Relaxed surfaces of TaNZr (P4/nmm)

Miller indices refer to the conventional cell with roughly a = 3.3 Å, c = 16.4 Å. A slab's termination, or an adsorbate's site, needn't be the most stable one. Unless it was free, the lattice is the bulk crystal's, which may come from another functional.

A (001) slab (4 N, 4 Ta and 4 Zr atoms), relaxed in RPBE:
12
Lattice="3.3049 0 0 0 3.3049 0 0 0 28.7621" pbc="T T F"
N 0.826 0.826 7.48
Zr 2.479 2.479 7.644
N 2.479 2.479 9.738
Zr 0.826 0.826 9.869
Ta 2.479 2.479 11.92
Ta 0.826 0.826 13.552
Ta 2.479 2.479 15.21
Ta 0.826 0.826 16.842
Zr 2.479 2.479 18.893
N 0.826 0.826 19.025
Zr 0.826 0.826 21.119
N 2.479 2.479 21.282

A (001) slab with CO added as an adsorbate (1 C, 16 N, 1 O, 16 Ta and 16 Zr atoms), relaxed in RPBE with the first 24 atoms held:
50
Lattice="6.6097 0 0 0 6.6097 0 0 0 28.7621" pbc="T T F"
N 0.826 0.826 6.23
N 4.131 0.826 6.23
N 0.826 4.131 6.23
N 4.131 4.131 6.23
Zr 2.479 2.479 6.394
Zr 5.783 2.479 6.394
Zr 2.479 5.783 6.394
Zr 5.783 5.783 6.394
N 2.479 2.479 8.488
N 5.783 2.479 8.488
N 2.479 5.783 8.488
N 5.783 5.783 8.488
Zr 0.826 0.826 8.619
Zr 4.131 0.826 8.619
Zr 0.826 4.131 8.619
Zr 4.131 4.131 8.619
Ta 2.479 2.479 10.67
Ta 5.783 2.479 10.67
Ta 2.479 5.783 10.67
Ta 5.783 5.783 10.67
Ta 0.826 0.826 12.302
Ta 4.131 0.826 12.302
Ta 0.826 4.131 12.302
Ta 4.131 4.131 12.302
Ta 2.481 2.481 13.976
Ta 5.781 2.481 13.976
Ta 2.481 5.781 13.976
Ta 5.781 5.782 13.976
Ta 0.826 0.827 15.611
Ta 4.131 0.826 15.608
Ta 0.826 4.131 15.607
Ta 4.131 4.131 15.609
Zr 2.473 2.474 17.677
Zr 5.788 2.474 17.676
Zr 2.473 5.789 17.678
Zr 5.789 5.789 17.677
N 0.827 0.826 17.754
N 4.131 0.827 17.8
N 0.826 4.131 17.8
N 4.131 4.131 17.79
Zr 4.131 0.826 19.893
Zr 0.826 4.131 19.893
Zr 4.131 4.131 19.883
Zr 0.826 0.827 19.962
N 2.496 2.497 20.023
N 5.765 2.497 20.023
N 2.497 5.765 20.023
N 5.764 5.766 20.023
C 0.838 0.804 22.357
O 0.853 0.781 23.513
